Relaxed point defects in GaSe (R3m)

Each is one defect in a periodic cell, named by the atoms that it adds and removes. Nearby atoms may have rearranged, and its site needn't be the most stable one. Unless it was free, the lattice is the bulk crystal's, which may come from another functional.

One interstitial Se atom (Ga24Se25, charge -1, atomic moments summing to 0.6 μB), relaxed in r2SCAN+rVV10:
49
Lattice="-7.5107 2.1682 -8.0316 -1.8777 -7.5885 -8.0316 -9.3884 1.0841 8.0316" pbc="T T T"
Ga -9.326 -5.391 -14.955
Se -13.146 -3.451 -10.774
Se -9.378 -3.193 -10.445
Ga -15.001 -4.375 -9.433
Ga -11.3 -4.248 -9.362
Ga -9.447 -0.936 -9.402
Ga -7.521 -4.352 -9.335
Ga -14.959 -4.284 -6.989
Ga -11.275 -4.258 -6.938
Ga -7.468 -4.315 -6.922
Ga -3.712 -4.301 -6.874
Ga -5.564 -1.077 -6.897
Ga -9.393 -0.973 -6.932
Ga -13.025 -0.99 -6.121
Se -7.449 -6.529 -5.84
Se -16.82 -3.217 -5.81
Se -9.374 -3.199 -5.827
Se -7.43 0.034 -5.773
Se -3.65 -6.46 -5.732
Se -5.605 -3.235 -5.716
Se -13.138 -3.347 -5.597
Se -10.989 0.153 -5.361
Se -3.359 -1.946 -2.896
Se -7.702 -2.092 -2.77
Se -9.397 -5.432 -2.518
Se -13.054 -5.323 -2.451
Se -13.126 1.012 -2.48
Se -15.028 -2.196 -2.447
Se -11.314 -2.126 -2.446
Se -5.575 1.043 -2.397
Se -16.781 1.092 -2.41
Se -9.296 1.118 -2.373
Ga -6.599 -3.808 -1.407
Ga -9.394 -3.235 -1.389
Ga -3.611 -0.11 -1.385
Ga -13.14 -3.222 -1.259
Ga -7.435 -0.132 -1.319
Ga -14.969 -0.04 -1.278
Ga -11.209 0.032 -1.302
Se -4.943 -2.709 -0.277
Ga -9.299 -3.227 1.064
Ga -7.454 -0.081 1.107
Ga -3.625 -0.051 1.103
Ga -11.219 0.037 1.123
Se -9.314 1.134 2.212
Se -11.191 -2.141 2.251
Se -13.089 1.142 2.256
Se -7.609 -2.112 2.506
Ga -9.368 1.096 6.72

One interstitial Se atom (Ga24Se25, charge -3, atomic moments summing to 0.6 μB), loosely relaxed in r2SCAN+rVV10:
49
Lattice="-7.5107 2.1682 -8.0316 -1.8777 -7.5885 -8.0316 -9.3884 1.0841 8.0316" pbc="T T T"
Ga -9.489 -5.244 -15.012
Se -11.286 -4.469 -13.472
Se -9.619 -3.21 -10.512
Se -13.225 -3.27 -10.378
Ga -7.602 -4.289 -9.46
Ga -9.399 -1.125 -9.252
Ga -15.074 -4.397 -9.233
Ga -11.33 -4.33 -9.232
Se -4.732 -4.167 -8.13
Ga -7.447 -3.887 -6.998
Ga -15.06 -4.333 -6.819
Ga -11.297 -4.268 -6.808
Ga -5.812 -1.269 -6.829
Ga -13.184 -1.031 -6.829
Ga -9.436 -1.048 -6.818
Ga -3.957 -4.261 -5.952
Se -7.49 -6.235 -5.82
Se -16.97 -3.23 -5.743
Se -13.208 -3.204 -5.664
Se -11.333 0.121 -5.74
Se -7.572 0.08 -5.739
Se -9.51 -3.17 -5.613
Se -5.784 -3.004 -5.049
Se -15.36 -2.096 -2.835
Se -13.07 -5.514 -2.585
Se -5.636 1.009 -2.513
Se -9.392 -5.456 -2.36
Se -11.222 -2.163 -2.448
Se -16.898 0.948 -2.425
Se -7.515 -2.145 -2.329
Se -3.75 -2.123 -2.308
Se -13.193 1.006 -2.302
Se -9.432 1.08 -2.328
Ga -15.095 -0.324 -1.254
Ga -3.672 0.15 -1.293
Ga -9.408 -3.237 -1.224
Ga -5.637 -3.231 -1.22
Ga -11.288 -0.102 -1.208
Ga -7.478 0.048 -1.243
Ga -12.024 -3.994 -0.714
Ga -3.756 0.185 1.148
Ga -9.445 -3.202 1.197
Ga -11.307 0.002 1.221
Ga -7.459 0.129 1.173
Se -7.498 -2.047 2.339
Se -13.208 1.081 2.301
Se -9.392 1.128 2.331
Se -11.197 -2.092 2.524
Ga -9.456 0.914 6.679

Ga in place of one Se atom (Ga25Se23, charge +1), loosely relaxed in r2SCAN+rVV10:
48
Lattice="-7.5107 2.1682 -8.0316 -1.8777 -7.5885 -8.0316 -9.3884 1.0841 8.0316" pbc="T T T"
Ga -9.345 -5.357 -14.944
Se -9.384 -3.256 -10.398
Se -13.077 -3.195 -10.429
Ga -11.271 -4.349 -9.255
Ga -15.137 -3.911 -9.296
Ga -7.484 -4.308 -9.247
Ga -9.43 -1.147 -9.186
Ga -11.293 -4.353 -6.818
Ga -15.031 -4.296 -6.848
Ga -7.489 -4.333 -6.79
Ga -3.784 -4.328 -6.826
Ga -13.134 -1.088 -6.792
Ga -5.632 -1.097 -6.837
Ga -9.406 -1.109 -6.724
Se -3.727 -6.511 -5.699
Se -7.506 0.05 -5.734
Se -7.548 -6.487 -5.6
Se -9.405 -3.354 -5.563
Se -16.916 -3.287 -5.606
Se -13.142 -3.26 -5.642
Se -5.629 -3.235 -5.622
Se -11.274 -0.02 -5.584
Ga -9.773 -5.349 -3.14
Se -13.35 -5.403 -2.372
Se -14.999 -2.118 -2.389
Se -7.445 -2.129 -2.388
Se -9.409 1.081 -2.398
Se -11.124 -2.356 -2.281
Se -3.722 -2.14 -2.327
Se -16.97 1.051 -2.319
Se -5.68 1.098 -2.348
Se -13.218 1.281 -2.347
Ga -11.285 0.025 -1.265
Ga -9.072 -3.481 -1.157
Ga -13.15 -3.257 -1.222
Ga -5.581 -3.224 -1.209
Ga -15.012 0.05 -1.233
Ga -7.544 0.01 -1.202
Ga -3.858 -0.004 -1.141
Ga -11.309 -0.035 1.184
Ga -7.512 -0.017 1.234
Ga -9.341 -3.297 1.287
Ga -3.772 -0.025 1.293
Se -11.259 -2.186 2.341
Se -13.148 1.102 2.324
Se -7.489 -2.163 2.424
Se -9.412 1.061 2.36
Ga -9.487 1.151 6.632

Ga in place of one Se atom (Ga25Se23, charge +3), loosely relaxed in r2SCAN+rVV10:
48
Lattice="-7.5107 2.1682 -8.0316 -1.8777 -7.5885 -8.0316 -9.3884 1.0841 8.0316" pbc="T T T"
Ga -9.329 -5.371 -14.698
Se -13.218 -3.261 -10.453
Se -9.382 -3.219 -10.457
Ga -11.262 -4.338 -9.362
Ga -7.517 -4.33 -9.291
Ga -9.411 -1.088 -9.255
Ga -14.801 -4.467 -9.081
Ga -7.465 -4.358 -6.851
Ga -11.307 -4.316 -6.934
Ga -3.793 -4.327 -6.782
Ga -13.127 -1.087 -6.823
Ga -5.621 -1.103 -6.781
Ga -9.393 -1.026 -6.794
Ga -15.043 -4.345 -6.64
Se -7.505 -6.502 -5.669
Se -9.412 -3.302 -5.714
Se -3.753 -6.5 -5.637
Se -13.104 -3.254 -5.649
Se -5.662 -3.253 -5.61
Se -11.27 0.001 -5.642
Se -7.502 0.007 -5.648
Se -16.871 -3.256 -5.487
Ga -10.041 -4.982 -3.596
Se -13.129 -5.394 -2.361
Se -7.58 -2.239 -2.365
Se -3.769 -2.177 -2.384
Se -15.026 -2.138 -2.395
Se -13.162 1.112 -2.373
Se -9.392 1.07 -2.443
Se -5.641 1.074 -2.4
Se -11.265 -2.201 -2.319
Se -16.868 1.179 -2.299
Ga -7.528 0.005 -1.257
Ga -5.645 -3.271 -1.228
Ga -13.197 -3.236 -1.181
Ga -15.01 -0.003 -1.183
Ga -11.22 0.04 -1.208
Ga -3.783 -0.026 -1.216
Ga -9.417 -3.238 -1.105
Ga -11.306 -0.021 1.249
Ga -7.457 -0.018 1.183
Ga -3.731 -0.012 1.224
Ga -9.371 -3.312 1.361
Se -9.338 1.128 2.317
Se -11.263 -2.176 2.385
Se -7.491 -2.158 2.374
Se -13.141 1.054 2.448
Ga -9.445 1.128 6.935

Ga in place of one Se atom (Ga25Se23, charge -1), relaxed in r2SCAN+rVV10:
48
Lattice="-7.5107 2.1682 -8.0316 -1.8777 -7.5885 -8.0316 -9.3884 1.0841 8.0316" pbc="T T T"
Ga -9.464 -5.448 -14.646
Se -9.388 -3.256 -10.488
Se -13.182 -3.245 -10.39
Ga -11.273 -4.331 -9.3
Ga -7.511 -4.319 -9.295
Ga -9.398 -1.097 -9.291
Ga -14.995 -4.351 -9.073
Ga -11.243 -4.337 -6.865
Ga -7.497 -4.324 -6.863
Ga -9.411 -1.14 -6.858
Ga -3.745 -4.337 -6.8
Ga -13.173 -1.09 -6.796
Ga -5.642 -1.052 -6.806
Ga -14.973 -4.352 -6.603
Ga -16.911 -3.233 -5.895
Se -7.542 -6.462 -5.691
Se -9.372 -3.293 -5.689
Se -5.647 -3.24 -5.693
Se -11.264 0.011 -5.713
Se -3.897 -6.49 -5.626
Se -13.018 -3.242 -5.624
Se -7.588 -0.112 -5.641
Se -5.64 1.115 -2.452
Se -13.136 -5.415 -2.375
Se -11.267 -2.164 -2.374
Se -7.545 -2.171 -2.362
Se -3.796 -2.173 -2.37
Se -15.012 -2.148 -2.4
Se -16.914 1.118 -2.357
Se -13.166 1.125 -2.368
Se -9.419 1.083 -2.412
Se -9.408 -5.408 -2.175
Ga -7.515 0.016 -1.271
Ga -3.767 0.021 -1.256
Ga -13.137 -3.252 -1.214
Ga -5.673 -3.253 -1.197
Ga -15.029 0.026 -1.219
Ga -11.3 0.003 -1.234
Ga -9.412 -3.185 -1.059
Ga -11.302 -0.009 1.191
Ga -7.506 0.044 1.161
Ga -3.81 0.022 1.177
Ga -9.393 -3.172 1.403
Se -9.404 1.086 2.311
Se -11.332 -2.09 2.424
Se -7.451 -2.042 2.397
Se -13.123 1.008 2.423
Ga -9.451 1.075 6.982

Ga in place of one Se atom (Ga25Se23, charge -3), loosely relaxed in r2SCAN+rVV10:
48
Lattice="-7.5107 2.1682 -8.0316 -1.8777 -7.5885 -8.0316 -9.3884 1.0841 8.0316" pbc="T T T"
Ga -9.386 -5.433 -15.013
Se -9.406 -3.252 -10.318
Se -13.112 -3.233 -10.331
Ga -15.384 -4.13 -9.441
Ga -11.301 -4.323 -9.168
Ga -7.522 -4.327 -9.189
Ga -9.359 -1.02 -9.249
Ga -15.052 -4.303 -6.974
Ga -7.515 -4.332 -6.757
Ga -3.745 -4.342 -6.813
Ga -13.138 -1.073 -6.789
Ga -5.657 -1.069 -6.818
Ga -9.369 -1.03 -6.826
Ga -11.3 -4.319 -6.739
Se -3.745 -6.511 -5.665
Se -16.919 -3.25 -5.685
Se -7.5 -6.508 -5.603
Se -13.183 -3.233 -5.623
Se -9.385 -3.202 -5.633
Se -5.626 -3.243 -5.643
Se -11.251 0.026 -5.639
Se -7.507 0.016 -5.63
Ga -9.397 -5.38 -3.145
Se -11.29 -2.158 -2.36
Se -3.77 -2.148 -2.354
Se -16.903 1.045 -2.397
Se -13.178 -5.42 -2.344
Se -15.05 -2.189 -2.325
Se -7.518 -2.119 -2.277
Se -13.134 1.066 -2.309
Se -9.422 1.091 -2.28
Se -5.679 1.108 -2.302
Ga -10.908 -6.32 -1.423
Ga -9.408 -3.642 -1.366
Ga -13.125 -3.266 -1.224
Ga -5.646 -3.239 -1.191
Ga -11.321 -0.056 -1.177
Ga -15.035 0.013 -1.227
Ga -3.743 0.025 -1.205
Ga -7.537 0.001 -1.134
Ga -9.417 -3.249 1.097
Ga -11.304 -0.023 1.241
Ga -3.748 0.015 1.217
Ga -7.532 0.001 1.296
Se -11.293 -2.176 2.418
Se -7.511 -2.179 2.399
Se -13.175 1.108 2.355
Se -9.436 1.088 2.437

Ga in place of one Se atom (Ga25Se23, charge -2, atomic moments summing to 0.5 μB), loosely relaxed in r2SCAN+rVV10:
48
Lattice="-7.5107 2.1682 -8.0316 -1.8777 -7.5885 -8.0316 -9.3884 1.0841 8.0316" pbc="T T T"
Ga -9.391 -5.435 -15.048
Se -13.058 -3.226 -10.367
Se -9.401 -3.274 -10.334
Ga -15.191 -4.236 -9.44
Ga -11.278 -4.328 -9.161
Ga -7.519 -4.318 -9.177
Ga -9.394 -1.089 -9.21
Ga -15.013 -4.334 -6.971
Ga -3.748 -4.341 -6.834
Ga -13.148 -1.076 -6.797
Ga -9.383 -1.071 -6.783
Ga -5.636 -1.079 -6.824
Ga -11.283 -4.323 -6.726
Ga -7.521 -4.329 -6.739
Se -16.915 -3.245 -5.779
Se -3.722 -6.513 -5.693
Se -7.5 0.027 -5.675
Se -7.514 -6.496 -5.569
Se -13.182 -3.238 -5.632
Se -9.387 -3.234 -5.569
Se -5.614 -3.245 -5.641
Se -11.269 0.018 -5.636
Ga -9.402 -5.389 -2.761
Se -13.248 -5.42 -2.381
Se -11.324 -2.1 -2.379
Se -16.951 0.981 -2.394
Se -13.131 1.039 -2.361
Se -15.056 -2.182 -2.333
Se -3.757 -2.147 -2.328
Se -7.467 -2.05 -2.335
Se -9.42 1.098 -2.285
Se -5.684 1.129 -2.313
Ga -9.386 -3.391 -1.441
Ga -13.136 -3.267 -1.239
Ga -5.647 -3.238 -1.202
Ga -15.028 0.011 -1.231
Ga -11.316 -0.01 -1.163
Ga -3.79 0.031 -1.187
Ga -7.529 0.041 -1.13
Ga -9.402 -3.246 1.04
Ga -3.762 0.022 1.243
Ga -11.296 -0.003 1.261
Ga -7.527 0.015 1.299
Se -11.261 -2.193 2.364
Se -7.54 -2.186 2.365
Se -13.173 1.109 2.376
Se -9.417 1.091 2.461
Ga -9.248 1.135 6.564

Se in place of one Ga atom (Ga23Se25, charge +1), relaxed in r2SCAN+rVV10:
48
Lattice="-7.5107 2.1682 -8.0316 -1.8777 -7.5885 -8.0316 -9.3884 1.0841 8.0316" pbc="T T T"
Ga -9.378 -5.418 -14.817
Se -13.223 -3.224 -10.416
Se -9.657 -3.081 -10.427
Se -7.516 -4.34 -9.58
Ga -11.391 -4.355 -9.247
Ga -15.052 -4.314 -9.219
Ga -9.428 -0.986 -9.213
Ga -7.496 -4.346 -6.927
Ga -11.331 -4.372 -6.831
Ga -3.69 -4.377 -6.795
Ga -15.026 -4.333 -6.782
Ga -13.13 -1.086 -6.791
Ga -9.399 -1.03 -6.797
Ga -5.62 -1.015 -6.818
Se -7.517 -6.486 -5.792
Se -9.365 -3.283 -5.809
Se -5.647 -3.258 -5.802
Se -3.734 -6.51 -5.592
Se -16.896 -3.261 -5.596
Se -13.141 -3.251 -5.624
Se -11.268 -0.014 -5.582
Se -7.506 -0.003 -5.627
Se -13.151 -5.427 -2.375
Se -9.416 -5.43 -2.369
Se -11.205 -2.17 -2.368
Se -7.531 -2.23 -2.379
Se -3.786 -2.161 -2.417
Se -14.783 -2.052 -2.365
Se -16.912 1.087 -2.376
Se -13.118 1.13 -2.397
Se -9.386 1.081 -2.395
Se -5.607 0.796 -2.336
Ga -13.015 -3.294 -1.176
Ga -9.369 -3.293 -1.17
Ga -5.632 -3.245 -1.197
Ga -7.6 -0.097 -1.186
Ga -11.264 0.004 -1.219
Ga -14.991 0.108 -1.201
Ga -3.665 -0.076 -1.147
Ga -11.269 -0.004 1.222
Ga -7.571 -0.045 1.226
Ga -9.377 -3.268 1.265
Ga -3.691 -0.043 1.268
Se -11.258 -2.162 2.407
Se -7.495 -2.179 2.416
Se -13.13 1.084 2.403
Se -9.399 1.082 2.398
Ga -9.395 1.081 6.831

Se in place of one Ga atom (Ga23Se25, charge -1), loosely relaxed in r2SCAN+rVV10:
48
Lattice="-7.5107 2.1682 -8.0316 -1.8777 -7.5885 -8.0316 -9.3884 1.0841 8.0316" pbc="T T T"
Ga -9.419 -5.39 -14.866
Se -13.129 -3.276 -10.416
Se -9.195 -3.362 -10.161
Ga -15.013 -4.335 -9.237
Ga -11.267 -4.344 -9.206
Ga -9.318 -1.122 -9.106
Se -8.092 -4.777 -8.582
Ga -3.828 -4.312 -6.905
Ga -5.647 -1.037 -6.864
Ga -15.04 -4.305 -6.807
Ga -11.294 -4.299 -6.776
Ga -13.18 -1.073 -6.823
Ga -9.427 -1.048 -6.701
Ga -7.674 -4.171 -6.345
Se -3.813 -6.474 -5.724
Se -11.329 0.101 -5.687
Se -7.533 -6.515 -5.636
Se -16.936 -3.243 -5.646
Se -13.189 -3.222 -5.623
Se -5.621 -3.166 -5.595
Se -7.519 0.048 -5.647
Se -9.596 -3.131 -5.382
Se -5.592 0.596 -2.823
Se -14.988 -2.095 -2.521
Se -9.41 -5.464 -2.367
Se -13.149 -5.418 -2.395
Se -7.559 -2.3 -2.391
Se -13.13 1.122 -2.37
Se -3.658 -2.332 -2.32
Se -11.266 -2.173 -2.348
Se -16.918 1.062 -2.326
Se -9.358 1.09 -2.346
Ga -7.369 -0.036 -1.364
Ga -3.829 -0.024 -1.371
Ga -13.286 -3.19 -1.312
Ga -14.991 -0.089 -1.278
Ga -9.416 -3.302 -1.21
Ga -5.641 -3.288 -1.228
Ga -11.261 -0.003 -1.239
Ga -7.482 0.003 1.078
Ga -3.807 0.064 1.085
Ga -9.42 -3.259 1.206
Ga -11.27 0.006 1.182
Se -11.32 -2.177 2.335
Se -7.548 -2.134 2.333
Se -13.127 1.098 2.343
Se -9.352 1.066 2.301
Ga -9.424 1.077 6.809

Se in place of one Ga atom (Ga23Se25, charge -3), loosely relaxed in r2SCAN+rVV10:
48
Lattice="-7.5107 2.1682 -8.0316 -1.8777 -7.5885 -8.0316 -9.3884 1.0841 8.0316" pbc="T T T"
Ga -9.4 -5.408 -14.866
Se -9.622 -3.107 -10.86
Se -13.153 -3.276 -10.341
Ga -11.012 -4.242 -9.336
Ga -9.378 -1.328 -9.329
Ga -15.024 -4.318 -9.224
Se -7.688 -4.544 -8.439
Ga -11.134 -4.273 -6.891
Ga -9.38 -1.233 -6.894
Ga -15.034 -4.325 -6.816
Ga -3.87 -4.272 -6.841
Ga -5.629 -1.168 -6.844
Ga -13.158 -1.089 -6.849
Ga -7.532 -4.359 -6.224
Se -3.811 -6.49 -5.751
Se -11.237 0.009 -5.785
Se -7.538 -0.027 -5.758
Se -13.114 -3.271 -5.715
Se -16.916 -3.249 -5.639
Se -7.503 -6.667 -5.355
Se -9.514 -3.179 -5.374
Se -5.537 -3.168 -5.395
Se -5.63 0.739 -2.869
Se -14.813 -2.039 -2.705
Se -9.427 -5.456 -2.356
Se -13.185 -5.386 -2.296
Se -11.248 -2.181 -2.284
Se -7.543 -2.203 -2.332
Se -16.899 1.047 -2.304
Se -13.133 1.108 -2.297
Se -9.325 1.11 -2.343
Se -3.701 -2.14 -2.225
Ga -13.33 -3.15 -1.256
Ga -15.007 -0.181 -1.271
Ga -7.295 0.127 -1.316
Ga -3.971 0.143 -1.29
Ga -9.377 -3.285 -1.206
Ga -5.624 -3.254 -1.241
Ga -11.214 0.025 -1.242
Ga -7.365 0.077 1.135
Ga -3.875 0.076 1.145
Ga -9.392 -3.261 1.2
Ga -11.226 0.027 1.153
Se -11.277 -2.141 2.297
Se -7.52 -2.133 2.307
Se -13.11 1.075 2.323
Se -9.318 1.112 2.259
Ga -9.436 1.062 6.821

Se in place of one Ga atom (Ga23Se25, charge -5), loosely relaxed in r2SCAN+rVV10:
48
Lattice="-7.5107 2.1682 -8.0316 -1.8777 -7.5885 -8.0316 -9.3884 1.0841 8.0316" pbc="T T T"
Se -9.488 -3.314 -10.38
Se -13.288 -3.179 -10.261
Ga -7.455 -4.267 -9.275
Ga -11.409 -4.366 -9.243
Ga -15.637 -3.456 -9.175
Ga -9.401 -1.159 -9.2
Ga -7.534 -4.265 -6.861
Ga -15.373 -4.193 -6.85
Ga -5.788 -0.993 -6.856
Ga -11.333 -4.288 -6.84
Ga -9.302 -1.055 -6.775
Ga -13.201 -0.996 -6.76
Ga -3.822 -4.473 -6.577
Se -7.419 -6.478 -5.853
Se -13.214 -3.222 -5.764
Se -9.439 -3.27 -5.667
Se -5.709 -3.175 -5.672
Se -11.232 0.019 -5.698
Se -7.549 0.064 -5.675
Se -3.902 -6.455 -5.258
Se -16.706 -3.076 -5.191
Se -9.228 -6.152 -3.236
Se -13.315 -5.396 -2.745
Se -16.948 0.788 -2.479
Se -3.747 -2.16 -2.292
Se -7.482 -2.071 -2.328
Se -13.012 0.953 -2.259
Se -9.452 1.007 -2.276
Se -14.847 -2.266 -2.158
Se -5.612 1.086 -2.244
Se -11.019 -2.521 -2.147
Ga -5.676 -3.171 -1.154
Ga -11.313 -0.271 -1.179
Ga -14.925 -0.051 -1.229
Ga -3.606 0.035 -1.2
Ga -7.526 0.009 -1.145
Ga -12.637 -3.864 -0.868
Ga -9.094 -3.41 -0.833
Se -11.12 -5.74 0.044
Ga -11.368 -0.105 1.221
Ga -3.479 0.078 1.249
Ga -7.511 0.009 1.261
Ga -9.389 -3.221 1.567
Se -13.224 1.138 2.254
Se -9.48 1.094 2.285
Se -11.39 -2.121 2.593
Se -7.405 -2.009 2.586
Ga -9.35 1.033 5.918

Se in place of one Ga atom (Ga23Se25, charge -2, atomic moments summing to 0.6 μB), relaxed in r2SCAN+rVV10:
48
Lattice="-7.5107 2.1682 -8.0316 -1.8777 -7.5885 -8.0316 -9.3884 1.0841 8.0316" pbc="T T T"
Ga -9.397 -5.403 -14.866
Se -9.411 -3.196 -10.569
Se -13.139 -3.249 -10.39
Ga -11.129 -4.268 -9.281
Ga -9.351 -1.203 -9.251
Ga -14.999 -4.318 -9.238
Se -7.93 -4.726 -8.58
Ga -3.819 -4.295 -6.872
Ga -5.623 -1.091 -6.866
Ga -15.015 -4.316 -6.815
Ga -11.202 -4.271 -6.845
Ga -13.16 -1.083 -6.826
Ga -9.388 -1.136 -6.824
Ga -7.6 -4.303 -6.351
Se -3.79 -6.482 -5.729
Se -13.137 -3.249 -5.661
Se -11.261 0.045 -5.735
Se -7.517 0.006 -5.708
Se -16.909 -3.252 -5.649
Se -7.502 -6.597 -5.464
Se -5.585 -3.178 -5.539
Se -9.523 -3.154 -5.407
Se -5.596 0.681 -2.839
Se -14.891 -2.075 -2.595
Se -9.401 -5.441 -2.355
Se -7.537 -2.224 -2.353
Se -13.153 -5.396 -2.345
Se -11.235 -2.168 -2.327
Se -3.688 -2.204 -2.288
Se -16.891 1.076 -2.331
Se -13.114 1.121 -2.341
Se -9.326 1.113 -2.336
Ga -13.266 -3.163 -1.284
Ga -14.988 -0.12 -1.285
Ga -7.317 0.08 -1.313
Ga -3.885 0.067 -1.32
Ga -9.377 -3.274 -1.204
Ga -5.628 -3.253 -1.229
Ga -11.222 0.017 -1.243
Ga -7.407 0.035 1.132
Ga -3.832 0.066 1.134
Ga -9.394 -3.26 1.211
Ga -11.231 0.014 1.169
Se -11.285 -2.157 2.33
Se -7.524 -2.141 2.338
Se -13.105 1.084 2.33
Se -9.326 1.104 2.277
Ga -9.414 1.079 6.812

Se in place of one Ga atom (Ga23Se25, charge -4, atomic moments summing to 0.6 μB), loosely relaxed in r2SCAN+rVV10:
48
Lattice="-7.5107 2.1682 -8.0316 -1.8777 -7.5885 -8.0316 -9.3884 1.0841 8.0316" pbc="T T T"
Se -9.416 -3.283 -10.401
Se -13.198 -3.25 -10.285
Ga -11.286 -4.387 -9.257
Ga -7.456 -4.302 -9.248
Ga -15.232 -4.243 -9.24
Ga -9.385 -1.104 -9.234
Ga -11.288 -4.307 -6.85
Ga -7.537 -4.278 -6.828
Ga -15.324 -4.164 -6.782
Ga -13.188 -1.006 -6.806
Ga -9.295 -1.01 -6.8
Ga -5.805 -0.975 -6.788
Ga -3.856 -4.451 -6.564
Se -7.477 -6.49 -5.803
Se -13.18 -3.234 -5.79
Se -9.437 -3.225 -5.686
Se -11.245 0.018 -5.713
Se -7.567 0.136 -5.689
Se -5.732 -3.16 -5.634
Se -3.937 -6.443 -5.27
Se -16.706 -3.088 -5.211
Se -9.2 -5.624 -3.01
Se -13.319 -5.368 -2.731
Se -16.9 0.897 -2.516
Se -7.512 -2.165 -2.404
Se -3.766 -2.172 -2.317
Se -9.436 0.999 -2.313
Se -5.628 1.059 -2.257
Se -14.883 -2.232 -2.183
Se -13.086 1.026 -2.236
Se -11.129 -2.398 -2.132
Ga -5.723 -3.198 -1.189
Ga -15.013 -0.062 -1.166
Ga -7.536 -0.1 -1.191
Ga -3.631 0.023 -1.201
Ga -11.258 -0.179 -1.114
Ga -9.271 -3.758 -0.936
Ga -12.765 -3.744 -0.889
Se -11.142 -5.628 0.074
Ga -7.514 -0.018 1.225
Ga -11.367 -0.051 1.29
Ga -3.54 0.091 1.259
Ga -9.373 -3.252 1.493
Se -9.434 1.097 2.324
Se -13.236 1.155 2.301
Se -7.399 -2.047 2.539
Se -11.395 -2.115 2.563
Ga -9.353 1.116 5.969
